Relaxed crystal structures

AlV2F9 (P-3m1), relaxed in r2SCAN+U:
{"group": "P-3m1", "cell": {"a": 5.348, "c": 6.552}, "sites": [["Al", "1a", 0, 0, 0], ["V", "2d", "1/3", "2/3", 0.3238], ["F", "3f", 0.5, 0, 0.5], ["F", "6i", 0.1597, 0.8403, 0.1575]]}

VF4 (P21/c), relaxed in r2SCAN:
{"group": "P2_1/c", "cell": {"a": 5.375, "b": 5.03, "c": 5.345, "beta": 117.99}, "sites": [["V", "2a", 0, 0, 0], ["F", "4e", 0.0941, 0.1955, 0.3427], ["F", "4e", 0.3432, 0.8879, 0.1415]]}

NaVF5 (C2/c), relaxed in r2SCAN+U:
{"group": "C2/c", "cell": {"a": 8.928, "b": 6.434, "c": 7.533, "beta": 115.1}, "sites": [["V", "4a", 0, 0, 0], ["Na", "4e", 0, 0.5334, 0.25], ["F", "4e", 0, 0.9329, 0.25], ["F", "8f", -0.0158, 0.2835, 0.0282], ["F", "8f", 0.2184, 1.0222, 0.1135]]}

AgVF7 (Imma), relaxed in r2SCAN:
{"group": "Imma", "cell": {"a": 7.621, "b": 11.423, "c": 6.455}, "sites": [["Ag", "4c", 0.25, 0.25, 0.25], ["V", "4b", 0, 0, 0.5], ["F", "4e", 0, 0.25, 0.1469], ["F", "8h", 0, 0.4948, 0.7702], ["F", "16j", 0.1672, 0.3882, 0.4925]]}

AgVF5 (C2/c), relaxed in r2SCAN+U:
{"group": "C2/c", "cell": {"a": 8.879, "b": 6.523, "c": 7.658, "beta": 112.25}, "sites": [["V", "4a", 0, 0, 0], ["Ag", "4e", 0, 0.5201, 0.25], ["F", "4e", 0, 0.9609, 0.25], ["F", "8f", 0.9471, 0.2764, -0.0018], ["F", "8f", 0.2089, 0.0678, 0.0999]]}

CsVF5 (Pnma), relaxed in r2SCAN+U:
{"group": "Pnma", "cell": {"a": 10.485, "b": 5.774, "c": 8.051}, "sites": [["Cs", "4c", 0.6812, 0.25, 0.8583], ["V", "4c", 0.0462, 0.25, 0.1575], ["F", "4a", 0, 0, 0], ["F", "8d", 0.0877, 0.0262, 0.3055], ["F", "4c", 0.8806, 0.25, 0.206], ["F", "4c", 0.1944, 0.25, 0.0503]]}

NbVF6 (P2/c), relaxed in r2SCAN+U:
{"group": "P2/c", "cell": {"a": 5.676, "b": 5.314, "c": 7.777, "beta": 94.13}, "sites": [["Nb", "2a", 0, 0, 0], ["V", "2b", 0.5, 0.5, 0], ["F", "2e", 0, 0.8871, 0.25], ["F", "2f", 0.5, 0.6033, 0.25], ["F", "4g", 0.2936, 0.1981, 0.0572], ["F", "4g", 0.7999, 0.7125, 0.5502]]}
